Relaxed structures: F-43m InAs(110) on Fm-3m BaF2(110)

3 cells of InAs(110) on 3 of BaF2(110), with [1-1-2] along [1-1-2]; the film is strained by +1.1% and +1.1% in the plane and −0.8% along its normal. The learned potential PET-MAD placed the film on the substrate, for up to three pairs of terminations. DFT then relaxed up to 6 Å on each side of the interface, with the rest of the substrate held and the rest of the film rigid, and the same atoms of each slab alone.

The interface (33 As, 27 Ba, 54 F and 33 In atoms), relaxed in r2SCAN+rVV10:
147
Lattice="4.3524 6.1552 0 -8.7048 6.1552 0 0 0 56" pbc="T T F"
F -6.527 4.73 7.012
F -2.175 4.73 7.012
F 2.177 4.73 7.012
F -6.528 7.579 7.023
F -2.176 7.579 7.023
F 2.176 7.579 7.023
Ba -0.001 0 7.1
Ba -4.354 6.155 7.1
Ba -0.001 6.155 7.1
Ba -2.179 3.079 9.077
Ba 2.174 3.079 9.077
Ba -2.179 9.234 9.077
F 0 1.529 9.157
F -4.354 4.629 9.156
F -0.001 4.629 9.156
F -4.352 7.684 9.157
F 0 7.684 9.157
F -4.354 10.784 9.156
F -2.177 1.545 11.319
F -2.175 4.61 11.319
F 2.177 4.61 11.319
F -6.53 7.7 11.319
F -2.177 7.7 11.319
F -2.176 10.765 11.319
Ba -0.002 0 11.351
Ba -4.354 6.156 11.351
Ba -0.002 6.156 11.351
F 0 1.539 13.518
Ba -2.176 3.078 13.518
Ba 2.176 3.078 13.518
F -4.352 4.616 13.518
F 0 4.616 13.518
F -4.352 7.694 13.518
F 0 7.694 13.518
Ba -2.176 9.233 13.518
F -4.352 10.772 13.518
Ba 0 0 15.694
F -2.176 1.539 15.694
F -6.529 4.616 15.694
F -2.176 4.616 15.694
F 2.176 4.616 15.694
Ba -4.352 6.155 15.694
Ba 0 6.155 15.694
F -6.529 7.694 15.694
F -2.176 7.694 15.694
F 0 1.539 17.87
Ba -2.176 3.078 17.87
Ba 2.176 3.078 17.87
F -4.352 4.616 17.87
F 0 4.616 17.87
F -4.352 7.694 17.87
F 0 7.694 17.87
Ba -2.176 9.233 17.87
F -4.352 10.772 17.87
F -6.557 4.647 20.024
Ba -4.348 6.135 20.034
F -2.208 7.679 20.027
F 2.205 7.652 20.023
F -2.151 4.569 20.067
F 2.194 4.622 20.063
Ba -8.681 6.18 20.102
Ba -0.022 6.153 20.06
F -6.536 7.766 20.095
F -4.288 4.525 22.105
Ba -2.149 2.908 22.249
Ba 2.191 3.207 22.193
F -4.481 7.718 22.226
F -0.089 7.694 22.195
Ba -2.206 9.251 22.212
F 0.014 4.588 22.252
F -4.425 10.822 22.336
F 0.27 1.538 22.429
F 2.205 6.734 23.55
F -6.49 4.936 23.963
F -2.188 4.548 24.18
Ba -4.244 6.064 24.219
F -2.23 7.656 24.209
Ba -0.184 6.151 24.376
Ba -8.582 6.154 24.572
F 1.503 4.696 25.626
F -6.224 7.132 25.73
As -1.645 1.632 27.115
As -4.383 9.887 27.14
As -3.033 5.818 27.273
In 2.188 5.193 27.603
In -5.164 7.428 27.613
In -3.497 3.319 27.844
In -0.331 2.102 29.381
In -3.179 10.354 29.401
As 0.421 4.655 29.473
In -1.704 6.246 29.492
As -6.848 6.763 29.499
As -1.017 8.806 29.529
As -1.725 1.608 31.595
In 1.901 5.198 31.608
As -3.189 5.736 31.621
In -5.356 7.292 31.621
As -4.614 9.842 31.587
In -3.869 3.166 31.654
In -0.273 2.136 33.747
As 0.436 4.696 33.747
In -1.724 6.239 33.747
As -6.818 6.747 33.747
As -1.015 8.799 33.747
In -3.175 10.343 33.747
As -1.741 1.618 35.883
In -3.9 3.162 35.883
In 1.903 5.214 35.883
As -3.191 5.721 35.883
In -5.351 7.265 35.883
As -4.642 9.825 35.883
In -0.273 2.136 38.019
As 0.436 4.696 38.02
In -1.724 6.239 38.019
As -6.818 6.747 38.02
As -1.015 8.799 38.02
In -3.175 10.343 38.019
As -1.741 1.618 40.156
In -3.9 3.162 40.156
In 1.903 5.214 40.156
As -3.191 5.721 40.156
In -5.351 7.265 40.156
As -4.642 9.825 40.156
In -0.273 2.136 42.292
As 0.436 4.696 42.292
In -1.724 6.239 42.292
As -6.818 6.747 42.292
As -1.015 8.799 42.292
In -3.175 10.343 42.292
In -3.879 3.166 44.394
In 1.924 5.217 44.394
In -5.33 7.269 44.394
As -1.708 1.625 44.45
As -3.159 5.729 44.45
As -4.61 9.832 44.45
As 0.431 4.684 46.537
As -6.823 6.736 46.537
As -1.02 8.787 46.537
In -0.272 2.127 46.644
In -1.723 6.23 46.644
In -3.174 10.334 46.644
In -3.482 3.298 48.203
In 2.321 5.35 48.203
In -4.933 7.402 48.203
As -1.552 1.671 48.928
As -3.003 5.775 48.928
As -4.454 9.878 48.928

The strained slab of F-43m InAs(110) alone (33 As and 33 In atoms), relaxed in r2SCAN+rVV10:
66
Lattice="4.3524 6.1552 0 -8.7048 6.1552 0 0 0 35.84" pbc="T T F"
As -1.545 1.686 7.004
As -2.996 5.79 7.004
As -4.447 9.893 7.004
In -3.467 3.314 7.733
In 2.336 5.366 7.733
In -4.918 7.418 7.733
In -0.269 2.136 9.286
In -1.72 6.24 9.286
In -3.171 10.343 9.286
As 0.441 4.697 9.403
As -6.813 6.748 9.403
As -1.01 8.8 9.403
As -1.699 1.639 11.487
In -3.871 3.178 11.541
In 1.932 5.23 11.541
As -3.15 5.742 11.487
In -5.322 7.282 11.541
As -4.601 9.845 11.487
In -0.263 2.147 13.647
As 0.446 4.707 13.647
In -1.714 6.251 13.647
As -6.808 6.759 13.647
As -1.005 8.81 13.647
In -3.164 10.354 13.647
As -1.73 1.629 15.784
In -3.89 3.173 15.783
In 1.913 5.225 15.783
As -3.181 5.733 15.784
In -5.34 7.277 15.783
As -4.632 9.836 15.784
In -0.263 2.147 17.919
As 0.446 4.707 17.92
In -1.714 6.251 17.919
As -6.808 6.759 17.92
As -1.005 8.81 17.92
In -3.164 10.354 17.919
As -1.73 1.629 20.056
In -3.89 3.173 20.056
In 1.913 5.225 20.056
As -3.181 5.733 20.056
In -5.34 7.277 20.056
As -4.632 9.836 20.056
In -0.263 2.147 22.192
As 0.446 4.707 22.193
In -1.714 6.251 22.192
As -6.808 6.759 22.193
As -1.005 8.81 22.193
In -3.164 10.354 22.192
In -3.869 3.177 24.294
In 1.934 5.229 24.294
In -5.32 7.281 24.294
As -1.698 1.637 24.351
As -3.149 5.74 24.351
As -4.6 9.844 24.351
As 0.441 4.695 26.437
As -6.813 6.747 26.437
As -1.01 8.799 26.437
In -0.262 2.138 26.545
In -1.713 6.242 26.545
In -3.164 10.345 26.545
In -3.472 3.309 28.104
In 2.331 5.361 28.104
In -4.923 7.413 28.104
As -1.542 1.683 28.828
As -2.993 5.786 28.828
As -4.443 9.89 28.828
